Relaxed structures: F-43m BeSe(110) on Fm-3m Cs2ZrCl6(110)

4 cells of BeSe(110) on 1 of Cs2ZrCl6(110), with [1-10] along [1-10]; the film is strained by +0.1% and +0.1% in the plane and +0.1% along its normal. The learned potential PET-MAD placed the film on the substrate, for up to three pairs of terminations. DFT then relaxed up to 6 Å on each side of the interface, with the rest of the substrate held and the rest of the film rigid, and the same atoms of each slab alone.

The interface (40 Be, 30 Cl, 10 Cs, 40 Se and 5 Zr atoms), relaxed in r2SCAN+rVV10:
125
Lattice="7.2954 0 0 0 10.3173 0 0 0 50.4" pbc="T T F"
Cl 5.493 0.005 6.988
Cl 1.792 10.313 6.984
Zr 7.294 0.001 8.633
Cl -0.001 2.478 8.711
Cl 7.291 7.84 8.711
Cs 3.649 2.443 8.817
Cs 3.65 7.871 8.804
Cl 1.71 10.316 10.465
Cl 5.577 10.315 10.465
Cl 1.916 5.163 10.605
Cl 5.38 5.152 10.606
Cs 0.002 2.556 12.355
Cl 3.641 2.687 12.396
Zr 3.648 5.16 12.383
Cl 3.649 7.633 12.393
Cs 0.004 7.764 12.354
Cl 1.898 5.159 14.126
Cl 5.397 5.159 14.126
Cl 1.75 0 14.274
Cl 5.546 0 14.274
Zr 0 0 16.024
Cl 0 2.475 16.024
Cs 3.648 2.579 16.024
Cs 3.648 7.738 16.024
Cl 0 7.843 16.024
Cl 1.75 0 17.774
Cl 5.546 0 17.774
Cl 1.898 5.159 17.922
Cl 5.397 5.159 17.922
Cs 7.29 2.576 19.668
Cl 3.642 2.691 19.663
Zr 3.646 5.162 19.669
Cl 3.643 7.636 19.652
Cs 7.29 7.755 19.665
Cl 1.895 5.169 21.424
Cl 5.383 5.168 21.432
Cl 1.742 0.018 21.597
Cl 5.49 0.02 21.573
Cl 7.263 2.462 23.222
Cl 7.259 7.88 23.193
Zr 7.248 0.017 23.312
Cs 3.616 2.595 23.315
Cs 3.614 7.779 23.276
Cl 1.723 10.276 25.089
Cl 5.445 10.284 25.059
Se 3.55 7.383 26.841
Se 7.198 7.405 26.827
Se 3.557 2.347 26.857
Se 7.205 2.398 26.856
Be 1.702 1.169 27.038
Be 5.413 1.177 27.047
Be 1.708 6.401 27.409
Be 5.392 6.402 27.412
Be 3.552 3.501 28.727
Be 7.2 3.495 28.736
Be 3.55 8.71 28.687
Be 7.198 8.687 28.681
Se 1.722 9.99 28.694
Se 5.38 9.989 28.693
Se 1.727 4.789 28.807
Se 5.375 4.788 28.807
Be 1.725 0.937 30.557
Be 5.374 0.937 30.557
Se 3.55 2.229 30.567
Se 7.198 2.227 30.576
Be 1.728 6.125 30.6
Be 5.373 6.125 30.601
Se 3.55 7.424 30.552
Se 7.198 7.419 30.557
Be 3.55 3.529 32.389
Be 7.198 3.529 32.389
Se 1.726 4.819 32.389
Se 5.374 4.819 32.389
Be 3.55 8.688 32.389
Be 7.198 8.688 32.389
Se 1.726 9.977 32.389
Se 5.374 9.977 32.389
Be 1.726 0.95 34.214
Be 5.374 0.95 34.214
Se 3.55 2.24 34.214
Se 7.198 2.24 34.214
Be 1.726 6.109 34.214
Be 5.374 6.109 34.214
Se 3.55 7.398 34.214
Se 7.198 7.398 34.214
Be 3.55 3.529 36.04
Be 7.198 3.529 36.04
Se 1.726 4.819 36.04
Se 5.374 4.819 36.04
Be 3.55 8.688 36.04
Be 7.198 8.688 36.04
Se 1.726 9.977 36.04
Se 5.374 9.977 36.04
Be 1.726 0.95 37.865
Be 5.374 0.95 37.865
Se 3.55 2.24 37.865
Se 7.198 2.24 37.865
Be 1.726 6.109 37.865
Be 5.374 6.109 37.865
Se 3.55 7.398 37.865
Se 7.198 7.398 37.865
Be 3.551 3.535 39.665
Be 7.199 3.535 39.665
Se 1.728 4.828 39.686
Se 5.375 4.828 39.686
Be 3.551 8.694 39.665
Be 7.199 8.694 39.665
Se 1.728 9.987 39.686
Se 5.375 9.987 39.686
Se 3.552 2.237 41.495
Se 7.2 2.237 41.495
Se 3.552 7.396 41.495
Se 7.2 7.396 41.495
Be 1.728 0.941 41.556
Be 5.376 0.941 41.556
Be 1.728 6.1 41.556
Be 5.376 6.1 41.556
Be 3.55 3.903 42.884
Be 7.198 3.903 42.884
Be 3.55 9.062 42.884
Be 7.198 9.062 42.884
Se 1.728 4.902 43.433
Se 5.375 4.902 43.433
Se 1.728 10.06 43.433
Se 5.375 10.06 43.433

The strained slab of F-43m BeSe(110) alone (40 Be and 40 Se atoms), relaxed in r2SCAN+rVV10:
80
Lattice="7.2954 0 0 0 10.3173 0 0 0 30.24" pbc="T T F"
Se 3.534 2.308 6.805
Se 7.182 2.308 6.805
Se 3.534 7.466 6.805
Se 7.182 7.467 6.804
Be 1.71 1.297 7.347
Be 5.358 1.297 7.348
Be 1.71 6.455 7.347
Be 5.358 6.455 7.347
Be 3.534 3.514 8.678
Be 7.182 3.514 8.678
Se 1.71 4.808 8.748
Se 5.358 4.808 8.748
Be 3.534 8.673 8.678
Be 7.182 8.673 8.678
Se 1.71 9.966 8.748
Se 5.358 9.966 8.748
Be 1.71 0.948 10.58
Be 5.358 0.948 10.58
Se 3.534 2.244 10.553
Se 7.182 2.244 10.553
Be 1.71 6.106 10.58
Be 5.358 6.106 10.58
Se 3.534 7.403 10.553
Se 7.182 7.403 10.553
Be 3.534 3.521 12.382
Be 7.182 3.521 12.382
Se 1.71 4.811 12.382
Se 5.358 4.811 12.382
Be 3.534 8.68 12.382
Be 7.182 8.68 12.382
Se 1.71 9.97 12.382
Se 5.358 9.97 12.382
Be 1.71 0.942 14.207
Be 5.358 0.942 14.207
Se 3.534 2.232 14.207
Se 7.182 2.232 14.207
Be 1.71 6.101 14.207
Be 5.358 6.101 14.207
Se 3.534 7.39 14.207
Se 7.182 7.39 14.207
Be 3.534 3.521 16.033
Be 7.182 3.521 16.033
Se 1.71 4.811 16.033
Se 5.358 4.811 16.033
Be 3.534 8.68 16.033
Be 7.182 8.68 16.033
Se 1.71 9.97 16.033
Se 5.358 9.97 16.033
Be 1.71 0.942 17.858
Be 5.358 0.942 17.858
Se 3.534 2.232 17.858
Se 7.182 2.232 17.858
Be 1.71 6.101 17.858
Be 5.358 6.101 17.858
Se 3.534 7.39 17.858
Se 7.182 7.39 17.858
Be 3.535 3.527 19.658
Be 7.183 3.527 19.658
Se 1.712 4.82 19.68
Se 5.359 4.82 19.68
Be 3.535 8.686 19.658
Be 7.183 8.686 19.658
Se 1.712 9.979 19.68
Se 5.359 9.979 19.68
Be 1.712 0.933 21.549
Be 5.36 0.933 21.549
Se 3.536 2.229 21.488
Se 7.184 2.229 21.488
Be 1.712 6.092 21.549
Be 5.36 6.092 21.549
Se 3.536 7.388 21.488
Se 7.184 7.388 21.488
Be 3.534 3.895 22.878
Be 7.182 3.895 22.878
Be 3.534 9.054 22.878
Be 7.182 9.054 22.878
Se 1.711 4.894 23.426
Se 5.359 4.894 23.426
Se 1.711 10.053 23.426
Se 5.359 10.053 23.426
